Relaxed surfaces of BeGa2S4 (I-42m)

Miller indices refer to the conventional cell with roughly a = 5.1 Å, c = 10.0 Å. A slab's termination, or an adsorbate's site, needn't be the most stable one. Unless it was free, the lattice is the bulk crystal's, which may come from another functional.

A (103) slab (4 Be, 8 Ga and 16 S atoms), relaxed in PBEsol:
28
Lattice="5.1404 0 0 -2.5702 9.1854 0 0 0 24.6694" pbc="T T F"
S 1.177 3.993 6.931
S 1.642 7.723 7.228
Ga 2.223 5.721 7.805
S 3.891 1.628 8.345
Be 2.399 9.057 8.449
Ga 0.032 3.499 8.774
S -1.287 5.325 9.35
S -1.244 8.697 9.786
Ga 2.579 1.397 10.215
S 1.297 3.207 10.695
Be 2.603 4.85 10.96
S 1.345 6.539 11.161
Ga 2.604 8.386 11.663
S 3.856 1.019 12.081
S 3.856 4.407 12.588
Ga 0.034 6.224 13.007
S -1.226 8.072 13.509
Be 2.603 0.576 13.709
S 1.297 2.219 13.974
Ga 2.579 4.029 14.454
S 1.326 5.914 14.883
S 3.853 0.1 15.32
Ga 0.032 1.926 15.895
Be -0.171 5.554 16.22
S 3.891 3.798 16.324
Ga -0.347 8.89 16.865
S -0.928 6.888 17.442
S 1.177 1.432 17.739

A (102) slab (6 Be, 12 Ga and 24 S atoms), relaxed in PBEsol:
42
Lattice="5.1404 0 0 0 14.3306 0 0 0 23.1192" pbc="T T F"
S 1.682 7.434 6.436
S 1.165 3.746 6.849
S 1.353 10.661 7.034
S 1.174 0.099 7.081
Ga 2.241 5.57 7.405
Be 2.416 8.935 7.435
Ga 2.252 12.677 7.629
S 3.883 1.691 8.715
Be 0.079 0.076 8.817
Ga 0.058 3.555 8.776
S 3.896 8.787 8.82
Ga 5.12 10.692 8.902
S 3.866 5.472 8.998
S 3.97 12.637 9.033
S 1.351 6.998 10.544
Ga 2.623 1.751 10.621
S 1.276 14.23 10.558
S 1.323 3.64 10.719
Be 2.612 5.289 10.654
Ga 2.598 8.898 10.725
S 1.297 10.767 10.766
S 3.868 5.197 12.353
Ga 0.028 7.066 12.394
S 3.893 12.325 12.4
Be 0.042 10.676 12.465
Ga 0.053 14.214 12.498
S 3.846 1.735 12.561
S 3.921 8.967 12.575
S 1.399 3.327 14.086
S 1.296 10.493 14.121
Ga 2.55 5.273 14.217
Be 2.649 1.558 14.302
S 1.326 7.177 14.299
Ga 2.628 12.41 14.344
S 1.312 14.273 14.405
Ga 4.822 3.287 15.49
Be 4.986 7.029 15.684
Ga 4.811 10.394 15.715
S 3.744 1.535 16.038
S 3.923 5.304 16.085
S 3.735 12.218 16.27
S 4.252 8.53 16.683

A (101) slab (3 Be, 6 Ga and 12 S atoms), relaxed in PBEsol:
21
Lattice="5.1404 0 0 -2.5702 5.6146 0 0 0 26.3452" pbc="T T F"
S -1.321 2.915 6.865
Ga -0.299 1.33 7.883
S 1.331 4.895 7.932
Be 2.665 3.339 8.493
S 1.43 1.736 9.223
Ga 0.013 5.439 9.732
S -1.312 3.682 10.228
S 3.846 0.49 11.532
Ga 2.588 4.307 12.039
S 1.321 2.473 12.55
Be 2.584 0.908 13.173
S -1.249 4.958 13.795
Ga 0.017 3.124 14.306
S 3.846 1.327 14.814
S 1.258 3.749 16.117
Ga 2.583 1.993 16.614
S 1.43 0.081 17.122
Be 0.094 4.092 17.852
S 3.901 2.536 18.413
Ga 4.842 0.487 18.462
S 1.249 4.516 19.481

A (001) slab (6 Be, 12 Ga and 24 S atoms), relaxed in PBEsol with the first 16 atoms held:
42
Lattice="7.2697 0 0 0 7.2697 0 0 0 28.9153" pbc="T T F"
Be 3.635 0 11.962
Be 0 3.635 11.962
S 1.847 0 13.072
S 5.423 0 13.072
S 1.788 3.635 13.072
S 5.481 3.635 13.072
Ga 1.817 1.817 14.458
Ga 5.452 1.817 14.458
Ga 1.817 5.452 14.458
Ga 5.452 5.452 14.458
S 0 1.788 15.843
S 3.635 1.847 15.843
S 3.635 5.423 15.843
S 0 5.481 15.843
Be 0 0 16.954
Be 3.635 3.635 16.954
Be 0 0 7.974
S 1.866 3.635 8.014
S 5.403 3.635 8.014
S 1.889 0 8.099
S 5.38 0 8.099
Ga 1.83 1.97 9.474
Ga 5.44 1.97 9.474
Ga 1.83 5.3 9.474
Ga 5.44 5.3 9.474
S 0 1.82 10.862
S 3.635 1.795 10.864
S 0 5.45 10.862
S 3.635 5.474 10.864
S 1.795 0 18.051
S 5.475 0 18.051
S 1.82 3.635 18.055
S 5.45 3.635 18.055
Ga 1.97 1.805 19.442
Ga 5.3 1.805 19.442
Ga 1.97 5.465 19.442
Ga 5.3 5.465 19.442
S 0 1.745 20.817
S 0 5.524 20.817
S 3.635 1.769 20.901
Be 0 3.635 20.941
S 3.635 5.501 20.901
